Relaxed structures: ZnCdGa4O8

Shear strain was applied to ZnCdGa4O8 between [001] and [010]. The strain is the decrease of the right angle between them, in hundredths of a radian. Indices refer to the conventional cell of the ordered crystal (C2/m). Only the atoms relaxed in the strained cells.

ZnCdGa4O8 (C2/m), relaxed in r2SCAN:
{"group": "C2/m", "cell": {"a": 10.252, "b": 6.046, "c": 5.9, "beta": 124.09}, "sites": [["Cd", "2c", 0, 0, 0.5], ["Ga", "4e", 0.25, 0.25, 0], ["Ga", "4i", 0.1122, 0.5, 0.3575], ["O", "4i", 0.2393, 0.5, 0.2176], ["O", "4i", 0.2455, 0.5, 0.7534], ["O", "8j", 0.0194, 0.2538, 0.7842], ["Zn", "2a", 0, 0, 0]]}

ZnCdGa4O8 (C2/m), relaxed in r2SCAN+D3(BJ)-ATM:
{"group": "C2/m", "cell": {"a": 10.233, "b": 6.035, "c": 5.888, "beta": 124.07}, "sites": [["Cd", "2c", 0, 0, 0.5], ["Ga", "4e", 0.25, 0.25, 0], ["Ga", "4i", 0.1123, 0.5, 0.3578], ["O", "4i", 0.2394, 0.5, 0.2176], ["O", "4i", 0.2456, 0.5, 0.7535], ["O", "8j", 0.0193, 0.2539, 0.7842], ["Zn", "2a", 0, 0, 0]]}

ZnCdGa4O8 (C2/m), +1.2% shear strain between [001] and [010], relaxed in r2SCAN:
{"group": "P-1", "cell": {"a": 5.9, "b": 5.933, "c": 5.969, "alpha": 61.06, "beta": 60.83, "gamma": 61.44}, "sites": [["Cd", "1f", 0.5, 0, 0.5], ["Ga", "1a", 0, 0, 0], ["Ga", "1g", 0, 0.5, 0.5], ["Ga", "2i", 0.3575, 0.3876, 0.888], ["O", "2i", 0.2145, 0.7652, 0.7737], ["O", "2i", 0.2171, 0.2727, 0.266], ["O", "2i", 0.2176, 0.2618, 0.7595], ["O", "2i", 0.2466, 0.7463, 0.2447], ["Zn", "1b", 0, 0, 0.5]]}

ZnCdGa4O8 (C2/m), +1.2% shear strain between [001] and [010], relaxed in PBEsol:
{"group": "P-1", "cell": {"a": 5.901, "b": 5.943, "c": 5.978, "alpha": 61.07, "beta": 60.8, "gamma": 61.41}, "sites": [["Cd", "1f", 0.5, 0, 0.5], ["Ga", "1a", 0, 0, 0], ["Ga", "1g", 0, 0.5, 0.5], ["Ga", "2i", 0.3578, 0.3878, 0.8881], ["O", "2i", 0.2147, 0.7657, 0.7725], ["O", "2i", 0.2174, 0.2715, 0.2665], ["O", "2i", 0.2183, 0.2615, 0.7591], ["O", "2i", 0.2454, 0.7469, 0.245], ["Zn", "1b", 0, 0, 0.5]]}

ZnCdGa4O8 (C2/m), +1.2% shear strain between [001] and [010], relaxed in r2SCAN+D3(BJ)-ATM:
{"group": "P-1", "cell": {"a": 5.888, "b": 5.922, "c": 5.957, "alpha": 61.06, "beta": 60.84, "gamma": 61.46}, "sites": [["Cd", "1f", 0.5, 0, 0.5], ["Ga", "1a", 0, 0, 0], ["Ga", "1g", 0, 0.5, 0.5], ["Ga", "2i", 0.3578, 0.3875, 0.8879], ["O", "2i", 0.2145, 0.765, 0.7737], ["O", "2i", 0.2172, 0.2728, 0.2658], ["O", "2i", 0.2177, 0.2618, 0.7594], ["O", "2i", 0.2465, 0.7465, 0.2447], ["Zn", "1b", 0, 0, 0.5]]}

ZnCdGa4O8 (C2/m), +2.4% shear strain between [001] and [010], relaxed in r2SCAN:
{"group": "P-1", "cell": {"a": 5.901, "b": 5.916, "c": 5.986, "alpha": 61.06, "beta": 60.52, "gamma": 61.74}, "sites": [["Cd", "1f", 0.5, 0, 0.5], ["Ga", "1a", 0, 0, 0], ["Ga", "1g", 0, 0.5, 0.5], ["Ga", "2i", 0.3575, 0.3875, 0.8882], ["O", "2i", 0.2132, 0.7647, 0.7743], ["O", "2i", 0.2177, 0.2629, 0.7584], ["O", "2i", 0.2184, 0.2724, 0.2663], ["O", "2i", 0.2466, 0.7472, 0.2439], ["Zn", "1b", 0, 0, 0.5]]}

ZnCdGa4O8 (C2/m), +2.4% shear strain between [001] and [010], relaxed in PBEsol:
{"group": "P-1", "cell": {"a": 5.901, "b": 5.925, "c": 5.993, "alpha": 91.0, "beta": 119.46, "gamma": 118.28}, "sites": [["Cd", "1b", 0, 0, 0.5], ["Ga", "1a", 0, 0, 0], ["Ga", "1h", 0.5, 0.5, 0.5], ["Ga", "2i", 0.2461, 0.6124, 0.8883], ["O", "2i", 0.0137, 0.7653, 0.227], ["O", "2i", 0.0237, 0.2627, 0.2421], ["O", "2i", 0.4856, 0.7288, 0.2668], ["O", "2i", 0.4896, 0.2521, 0.2441], ["Zn", "1f", 0.5, 0, 0.5]]}

ZnCdGa4O8 (C2/m), +2.4% shear strain between [001] and [010], relaxed in r2SCAN+D3(BJ)-ATM:
{"group": "P-1", "cell": {"a": 5.888, "b": 5.905, "c": 5.975, "alpha": 61.06, "beta": 60.54, "gamma": 61.76}, "sites": [["Cd", "1f", 0.5, 0, 0.5], ["Ga", "1a", 0, 0, 0], ["Ga", "1g", 0, 0.5, 0.5], ["Ga", "2i", 0.3578, 0.3873, 0.888], ["O", "2i", 0.2131, 0.7646, 0.7743], ["O", "2i", 0.2178, 0.2629, 0.7582], ["O", "2i", 0.2185, 0.2724, 0.2661], ["O", "2i", 0.2466, 0.7475, 0.2439], ["Zn", "1b", 0, 0, 0.5]]}

ZnCdGa4O8 (C2/m), +3.6% shear strain between [001] and [010], relaxed in r2SCAN:
{"group": "P-1", "cell": {"a": 5.899, "b": 5.901, "c": 5.972, "alpha": 119.25, "beta": 91.34, "gamma": 117.95}, "sites": [["Cd", "1b", 0, 0, 0.5], ["Ga", "1a", 0, 0, 0], ["Ga", "1h", 0.5, 0.5, 0.5], ["Ga", "2i", 0.3873, 0.7542, 0.1116], ["O", "2i", 0.2358, 0.9868, 0.775], ["O", "2i", 0.2519, 0.4898, 0.2431], ["O", "2i", 0.2639, 0.0249, 0.2429], ["O", "2i", 0.2721, 0.5138, 0.7334], ["Zn", "1g", 0, 0.5, 0.5]]}

ZnCdGa4O8 (C2/m), +3.6% shear strain between [001] and [010], relaxed in PBEsol:
{"group": "P-1", "cell": {"a": 5.901, "b": 5.908, "c": 5.975, "alpha": 91.35, "beta": 119.16, "gamma": 117.98}, "sites": [["Cd", "1b", 0, 0, 0.5], ["Ga", "1a", 0, 0, 0], ["Ga", "1h", 0.5, 0.5, 0.5], ["Ga", "2i", 0.2462, 0.6126, 0.8884], ["O", "2i", 0.0145, 0.7648, 0.2263], ["O", "2i", 0.0248, 0.2638, 0.2434], ["O", "2i", 0.4872, 0.7291, 0.2671], ["O", "2i", 0.4888, 0.2511, 0.2433], ["Zn", "1f", 0.5, 0, 0.5]]}

ZnCdGa4O8 (C2/m), +3.6% shear strain between [001] and [010], relaxed in r2SCAN+D3(BJ)-ATM:
{"group": "P-1", "cell": {"a": 5.888, "b": 5.889, "c": 5.962, "alpha": 119.25, "beta": 91.36, "gamma": 117.93}, "sites": [["Cd", "1b", 0, 0, 0.5], ["Ga", "1a", 0, 0, 0], ["Ga", "1h", 0.5, 0.5, 0.5], ["Ga", "2i", 0.3871, 0.7541, 0.1118], ["O", "2i", 0.2359, 0.9867, 0.775], ["O", "2i", 0.2515, 0.4896, 0.243], ["O", "2i", 0.2641, 0.0251, 0.2431], ["O", "2i", 0.2722, 0.5138, 0.7336], ["Zn", "1g", 0, 0.5, 0.5]]}
